Relaxed crystal structures

KLaSiS4 (P21/m), relaxed in r2SCAN:
{"group": "P2_1/m", "cell": {"a": 6.62, "b": 6.621, "c": 9.271, "beta": 115.98}, "sites": [["K", "2e", 0.7084, 0.75, 0.9338], ["La", "2e", 0.8191, 0.25, 0.5525], ["Si", "2e", 0.4001, 0.25, 0.6863], ["S", "2e", 0.3309, 0.25, 0.4387], ["S", "2e", 0.7464, 0.25, 0.8381], ["S", "4f", 0.2313, 0.5007, 0.7264]]}

KLaSiS4 (P21), relaxed in r2SCAN:
{"group": "P2_1", "cell": {"a": 6.62, "b": 6.684, "c": 9.257, "beta": 115.97}, "sites": [["K", "2a", 0.7084, 0.75, 0.9332], ["La", "2a", 0.8202, 0.2655, 0.552], ["Si", "2a", 0.401, 0.2404, 0.6858], ["S", "2a", 0.3345, 0.2099, 0.4393], ["S", "2a", 0.7472, 0.2396, 0.8377], ["S", "2a", 0.2414, 0.5004, 0.7192], ["S", "2a", 0.2236, 1.0032, 0.732]]}

KLaZr2S6 (C2/m), relaxed in r2SCAN:
{"group": "C2/m", "cell": {"a": 6.793, "b": 11.649, "c": 8.045, "beta": 107.24}, "sites": [["La", "2a", 0, 0, 0], ["Zr", "4g", 0, 0.333, 0], ["K", "2d", 0, 0.5, 0.5], ["S", "4i", 0.7007, 0, 0.187], ["S", "8j", 0.2509, 0.1819, 0.1877]]}

KLaHf2S6 (C2/m), relaxed in r2SCAN:
{"group": "C2/m", "cell": {"a": 6.745, "b": 11.561, "c": 8.071, "beta": 107.22}, "sites": [["La", "2a", 0, 0, 0], ["Hf", "4g", 0, 0.333, 0], ["K", "2d", 0, 0.5, 0.5], ["S", "4i", 0.6982, 0, 0.1857], ["S", "8j", 0.2525, 0.1835, 0.1866]]}

KLaHf2S6 (P-31m), relaxed in r2SCAN:
{"group": "P-31m", "cell": {"a": 6.672, "c": 7.85}, "sites": [["La", "1a", 0, 0, 0], ["K", "1b", 0, 0, 0.5], ["Hf", "2c", "1/3", "2/3", 0], ["S", "6k", 0.367, 0, 0.1846]]}

KLaHf2S6 (Cm), relaxed in r2SCAN:
{"group": "Cm", "cell": {"a": 6.718, "b": 11.521, "c": 8.098, "beta": 106.25}, "sites": [["La", "2a", 0, 0, 0], ["Hf", "4b", 0.018, 0.3329, 0.051], ["K", "2a", 0.1859, 0, 0.5296], ["S", "2a", 0.427, 0, 0.224], ["S", "4b", 0.9017, 0.1747, 0.2242], ["S", "2a", 0.569, 0, 0.8566], ["S", "4b", 0.1484, 0.1918, 0.8546]]}

KLaPt2S6 (C2/m), relaxed in r2SCAN:
{"group": "C2/m", "cell": {"a": 6.396, "b": 10.796, "c": 8.311, "beta": 108.32}, "sites": [["La", "2a", 0, 0, 0], ["Pt", "4g", 0, 0.3324, 0], ["K", "2d", 0, 0.5, 0.5], ["S", "4i", 0.689, 0, 0.1795], ["S", "8j", 0.2724, 0.1939, 0.1823]]}

KPt2ScS6 (C2/m), relaxed in r2SCAN:
{"group": "C2/m", "cell": {"a": 6.168, "b": 10.617, "c": 8.11, "beta": 106.54}, "sites": [["Sc", "2a", 0, 0, 0], ["Pt", "4g", 0, 0.3335, 0], ["K", "2d", 0, 0.5, 0.5], ["S", "4i", 0.71, 0, 0.1738], ["S", "8j", 0.2437, 0.1779, 0.1742]]}

TlLaHf2S6 (C2/m), relaxed in r2SCAN:
{"group": "C2/m", "cell": {"a": 6.741, "b": 11.573, "c": 8.016, "beta": 108.13}, "sites": [["La", "2a", 0, 0, 0], ["Hf", "4g", 0, 0.3333, 0], ["Tl", "2d", 0, 0.5, 0.5], ["S", "4i", 0.702, 0, 0.188], ["S", "8j", 0.2566, 0.1837, 0.1887]]}
